Relaxed surfaces of Co2Zn (Cmcm)

Miller indices refer to the conventional cell with roughly a = 7.7 Å, b = 4.4 Å, c = 4.1 Å. A slab's termination, or an adsorbate's site, needn't be the most stable one. Unless it was free, the lattice is the bulk crystal's, which may come from another functional.

A (001) slab (12 Co and 6 Zn atoms, net moment 21.4 μB), relaxed in r2SCAN:
18
Lattice="4.4309 0 0 -2.2155 3.7643 0 0 0 24.3549" pbc="T T F"
Zn 3.804 0 6.767
Co 1.597 1.253 7.096
Co -0.618 2.511 7.096
Zn 0.707 0 9.078
Co 2.906 1.275 9.068
Co 0.69 2.489 9.068
Zn 3.701 0 11.148
Co 1.535 1.266 11.134
Co -0.68 2.498 11.134
Zn 0.73 0 13.207
Co 2.896 1.266 13.22
Co 0.68 2.498 13.22
Zn 3.724 0 15.277
Co 1.525 1.275 15.287
Co -0.69 2.489 15.287
Co 2.833 1.253 17.259
Co 0.618 2.511 17.259
Zn 0.627 0 17.588

A (001) slab with O added as an adsorbate (36 Co, 1 O and 18 Zn atoms, net moment 64.6 μB), relaxed in r2SCAN with the first 27 atoms held:
55
Lattice="0 7.5285 0 -6.6464 3.7643 0 0 0 24.3549" pbc="T T F"
Zn -2.843 3.764 5.517
Zn -5.058 7.529 5.517
Zn -0.627 7.529 5.517
Co -0.618 2.511 5.846
Co -5.049 5.017 5.846
Co -0.618 5.017 5.846
Co -2.833 6.276 5.846
Co -2.833 8.781 5.846
Co -5.049 10.04 5.846
Co -1.525 1.275 7.818
Co -3.741 2.489 7.818
Zn -5.939 3.764 7.828
Zn -1.508 3.764 7.828
Co -3.741 5.04 7.818
Co -5.956 6.253 7.818
Co -1.525 6.253 7.818
Zn -3.724 7.529 7.828
Co -5.956 8.804 7.818
Co -0.68 2.498 9.884
Zn -2.945 3.764 9.898
Co -5.111 5.031 9.884
Co -0.68 5.031 9.884
Co -2.896 6.262 9.884
Zn -5.161 7.529 9.898
Zn -0.73 7.529 9.898
Co -2.896 8.795 9.884
Co -5.111 10.026 9.884
Co -1.533 1.273 11.968
Co -3.749 2.499 11.979
Zn -5.905 3.764 11.955
Zn -1.494 3.764 11.963
Co -3.749 5.029 11.979
Co -5.977 6.256 11.978
Co -1.533 6.255 11.968
Zn -3.694 7.529 11.956
Co -5.977 8.801 11.978
Co -0.702 2.511 14.049
Co -5.103 5.042 14.032
Co -0.702 5.018 14.049
Co -2.907 6.248 14.044
Zn -5.134 7.529 14.009
Zn -0.704 7.529 13.989
Co -2.907 8.809 14.044
Co -5.103 10.015 14.032
Zn -2.922 3.764 14.08
Co -1.558 1.238 15.974
Co -5.985 6.261 15.989
Co -1.558 6.29 15.974
Co -5.985 8.796 15.989
Co -3.83 2.466 16.109
Co -3.83 5.062 16.109
Zn -6.043 3.764 16.268
Zn -3.773 7.529 16.295
Zn -1.392 3.764 16.509
O -3.161 3.764 17.26

A (001) slab with O added as an adsorbate (36 Co, 1 O and 18 Zn atoms, net moment 64.7 μB), relaxed in r2SCAN with the first 27 atoms held:
55
Lattice="0 7.5285 0 -6.6464 3.7643 0 0 0 24.3549" pbc="T T F"
Zn -2.843 3.764 5.517
Zn -5.058 7.529 5.517
Zn -0.627 7.529 5.517
Co -0.618 2.511 5.846
Co -5.049 5.017 5.846
Co -0.618 5.017 5.846
Co -2.833 6.276 5.846
Co -2.833 8.781 5.846
Co -5.049 10.04 5.846
Co -1.525 1.275 7.818
Co -3.741 2.489 7.818
Zn -5.939 3.764 7.828
Zn -1.508 3.764 7.828
Co -3.741 5.04 7.818
Co -5.956 6.253 7.818
Co -1.525 6.253 7.818
Zn -3.724 7.529 7.828
Co -5.956 8.804 7.818
Co -0.68 2.498 9.884
Zn -2.945 3.764 9.898
Co -5.111 5.031 9.884
Co -0.68 5.031 9.884
Co -2.896 6.262 9.884
Zn -5.161 7.529 9.898
Zn -0.73 7.529 9.898
Co -2.896 8.795 9.884
Co -5.111 10.026 9.884
Co -1.54 1.268 11.976
Co -3.768 2.482 11.99
Zn -5.92 3.764 11.964
Zn -1.519 3.764 11.962
Co -3.768 5.046 11.99
Co -5.989 6.262 11.953
Co -1.54 6.261 11.976
Zn -3.694 7.529 11.956
Co -5.989 8.795 11.953
Co -0.709 2.504 14.009
Co -5.112 5.033 14.048
Co -0.709 5.025 14.009
Zn -5.129 7.529 13.97
Co -5.112 10.024 14.048
Zn -2.942 3.764 14.097
Co -2.902 6.242 14.065
Zn -0.683 7.529 14.055
Co -2.902 8.815 14.065
Co -5.96 6.286 15.931
Co -5.96 8.771 15.931
Co -1.557 1.286 16.009
Co -1.557 6.243 16.009
Co -3.751 2.425 16.124
Co -3.751 5.104 16.124
Zn -1.449 3.764 16.271
Zn -3.754 7.529 16.313
Zn -6.076 3.764 16.495
O -4.247 3.764 17.266
